Relaxed surfaces of LaFe3B4O12 (R32)

Miller indices refer to the conventional cell with roughly a = 9.6 Å, c = 7.7 Å. A slab's termination, or an adsorbate's site, needn't be the most stable one. Unless it was free, the lattice is the bulk crystal's, which may come from another functional.

A (01-12) slab with OH added as an adsorbate (24 B, 18 Fe, 1 H, 6 La and 73 O atoms, net moment 1 μB), relaxed in r2SCAN+U with the first 32 atoms held:
122
Lattice="9.6424 0 0 0 12.2566 0 0 0 26.7354" pbc="T T F"
O 6.713 0.074 6.8
O 6.707 6.201 6.811
B 7.527 1.202 6.993
B 7.522 7.329 7.001
O 6.821 2.437 7.063
O 6.818 8.565 7.068
O 8.846 1.102 7.222
O 8.841 7.227 7.229
Fe 7 4.354 7.369
Fe 6.999 10.484 7.364
O 3.801 3.309 7.985
O 3.799 9.438 7.989
O 0.64 3.366 8.331
O 0.635 9.495 8.328
La 4.872 1.37 8.466
La 4.871 7.503 8.476
B 4.272 4.393 8.599
B 4.266 10.528 8.596
Fe 0.314 1.522 8.679
B 0.048 4.506 8.692
O 5.681 4.526 8.728
O 8.269 4.572 8.716
Fe 0.312 7.652 8.683
B 0.045 10.636 8.69
O 5.675 10.675 8.716
O 8.266 10.705 8.713
O 3.596 5.491 9.088
O 0.71 5.646 9.107
O 3.588 11.623 9.086
O 0.708 11.775 9.105
O 6.706 0.701 9.891
O 6.713 6.824 9.891
O 2.002 1.507 9.953
O 1.975 7.632 9.985
O 8.792 1.833 10.173
O 8.785 7.993 10.156
B 7.431 1.795 10.278
Fe 6.973 4.9 10.319
B 7.426 7.933 10.254
Fe 6.986 11.03 10.308
B 2.729 2.569 10.465
Fe 2.188 5.635 10.494
B 2.702 8.701 10.48
Fe 2.174 11.759 10.468
O 4.08 2.399 10.635
O 4.054 8.538 10.63
O 6.744 9.039 10.68
O 6.776 2.9 10.755
O 2.061 3.699 10.868
O 2.033 9.832 10.883
O 8.549 4.889 11.445
O 8.548 11.064 11.453
O 5.476 4.911 11.631
O 5.484 11.041 11.614
La 0.149 2.864 12.111
Fe 5.235 2.93 12.123
B 9.153 5.935 12.089
O 3.387 5.969 12.131
B 4.753 5.988 12.127
La 0.118 8.961 12.141
Fe 5.229 9.054 12.097
O 3.409 12.108 12.108
B 4.78 12.116 12.115
B 9.168 12.093 12.105
O 0.9 12.17 12.105
O 0.884 5.979 12.153
O 5.46 0.945 12.634
O 8.438 6.951 12.644
O 5.439 7.084 12.619
O 8.483 0.835 12.749
O 2.089 2.138 13.395
O 2.095 8.243 13.378
O 6.804 9.079 13.416
O 6.773 2.912 13.563
O 4.084 3.476 13.595
O 4.085 9.596 13.598
Fe 2.231 0.206 13.729
B 2.747 3.279 13.79
Fe 2.153 6.333 13.83
B 2.743 9.386 13.758
Fe 6.966 0.916 13.926
Fe 6.968 7.077 13.897
B 7.45 10.17 13.919
B 7.463 4.022 13.979
O 8.817 10.159 14.015
O 8.829 3.96 14.076
O 1.989 10.456 14.235
O 2.007 4.329 14.321
O 6.761 5.138 14.329
O 6.722 11.247 14.339
O 0.743 0.125 15.136
O 3.596 0.316 15.145
O 3.63 6.46 15.142
O 0.724 6.32 15.291
O 8.27 7.588 15.262
O 8.298 1.205 15.511
B 0.063 1.266 15.545
Fe 0.377 10.427 15.468
O 5.703 1.151 15.577
B 4.302 1.395 15.641
Fe 0.367 4.256 15.559
O 5.731 7.397 15.562
B 4.334 7.547 15.638
La 4.936 4.498 15.764
O 0.72 8.671 15.783
La 4.933 10.557 15.777
O 0.677 2.394 15.902
B 9.615 7.419 15.861
O 3.871 2.522 16.198
O 3.821 8.647 16.207
Fe 7.054 1.397 16.891
Fe 7.241 7.541 16.866
O 8.957 10.805 16.916
O 8.91 4.583 17.089
O 6.914 9.495 17.119
O 6.868 3.276 17.192
B 7.562 4.502 17.245
B 7.625 10.688 17.205
O 6.76 5.631 17.333
O 9.207 7.193 17.322
H 9.234 6.216 17.475
O 6.885 11.834 17.498

A (01-12) slab (24 B, 18 Fe, 6 La and 72 O atoms), relaxed in r2SCAN+U with the first 32 atoms held:
120
Lattice="9.6424 0 0 0 12.2566 0 0 0 26.7354" pbc="T T F"
O 6.713 0.074 6.8
O 6.707 6.201 6.811
B 7.527 1.202 6.993
B 7.522 7.329 7.001
O 6.821 2.437 7.063
O 6.818 8.565 7.068
O 8.846 1.102 7.222
O 8.841 7.227 7.229
Fe 7 4.354 7.369
Fe 6.999 10.484 7.364
O 3.801 3.309 7.985
O 3.799 9.438 7.989
O 0.64 3.366 8.331
O 0.635 9.495 8.328
La 4.872 1.37 8.466
La 4.871 7.503 8.476
B 4.272 4.393 8.599
B 4.266 10.528 8.596
Fe 0.314 1.522 8.679
B 0.048 4.506 8.692
O 5.681 4.526 8.728
O 8.269 4.572 8.716
Fe 0.312 7.652 8.683
B 0.045 10.636 8.69
O 5.675 10.675 8.716
O 8.266 10.705 8.713
O 3.596 5.491 9.088
O 0.71 5.646 9.107
O 3.588 11.623 9.086
O 0.708 11.775 9.105
O 6.706 0.701 9.891
O 6.713 6.824 9.891
O 1.995 1.504 9.959
O 1.997 7.632 9.954
O 8.797 1.831 10.176
O 8.796 7.967 10.181
B 7.435 1.794 10.275
Fe 6.97 4.9 10.317
B 7.434 7.924 10.27
Fe 6.965 11.031 10.311
B 2.725 2.566 10.465
Fe 2.187 5.635 10.477
B 2.721 8.695 10.465
Fe 2.182 11.764 10.477
O 4.077 2.393 10.628
O 4.072 8.523 10.632
O 6.783 2.903 10.742
O 6.768 9.033 10.717
O 2.065 3.702 10.864
O 2.058 9.83 10.862
O 8.511 4.966 11.471
O 8.502 11.093 11.472
O 5.471 4.893 11.622
O 5.467 11.023 11.617
La 0.13 2.915 12.112
Fe 5.231 2.912 12.118
O 0.897 5.976 12.117
O 3.404 5.978 12.115
B 4.771 5.978 12.116
B 9.165 5.979 12.116
La 0.131 9.046 12.121
Fe 5.231 9.043 12.116
O 0.889 12.104 12.116
O 3.399 12.107 12.115
B 4.767 12.106 12.116
B 9.158 12.107 12.116
O 5.467 0.932 12.616
O 5.471 7.063 12.611
O 8.506 0.867 12.761
O 8.513 6.994 12.762
O 2.055 2.126 13.369
O 2.062 8.254 13.367
O 6.765 2.922 13.518
O 6.779 9.053 13.494
O 4.069 3.433 13.598
O 4.074 9.564 13.602
Fe 2.18 0.192 13.758
B 2.719 3.261 13.767
Fe 2.184 6.32 13.758
B 2.723 9.39 13.765
Fe 6.967 0.925 13.922
Fe 6.971 7.056 13.918
B 7.432 4.032 13.964
B 7.434 10.161 13.959
O 8.794 3.988 14.051
O 8.796 10.123 14.056
O 1.994 4.323 14.278
O 6.712 5.132 14.341
O 1.993 10.451 14.272
O 6.707 11.256 14.341
O 0.707 0.18 15.128
O 3.587 0.331 15.145
O 0.708 6.309 15.126
O 3.595 6.463 15.144
O 8.265 1.25 15.52
B 0.044 1.32 15.543
O 5.675 1.281 15.516
B 0.046 7.449 15.541
O 5.68 7.428 15.506
O 8.267 7.382 15.518
B 4.266 1.426 15.635
Fe 0.31 4.303 15.55
B 4.27 7.56 15.633
Fe 0.312 10.432 15.554
La 4.87 4.452 15.759
La 4.871 10.582 15.765
O 0.633 2.46 15.903
O 0.638 8.589 15.902
O 3.799 2.516 16.243
O 3.799 8.646 16.246
Fe 6.997 1.469 16.869
Fe 6.998 7.6 16.865
O 8.838 4.728 17.003
O 8.842 10.853 17.008
O 6.817 3.387 17.166
B 7.52 4.624 17.233
O 6.819 9.516 17.171
B 7.523 10.752 17.239
O 6.704 5.752 17.422
O 6.71 11.88 17.433
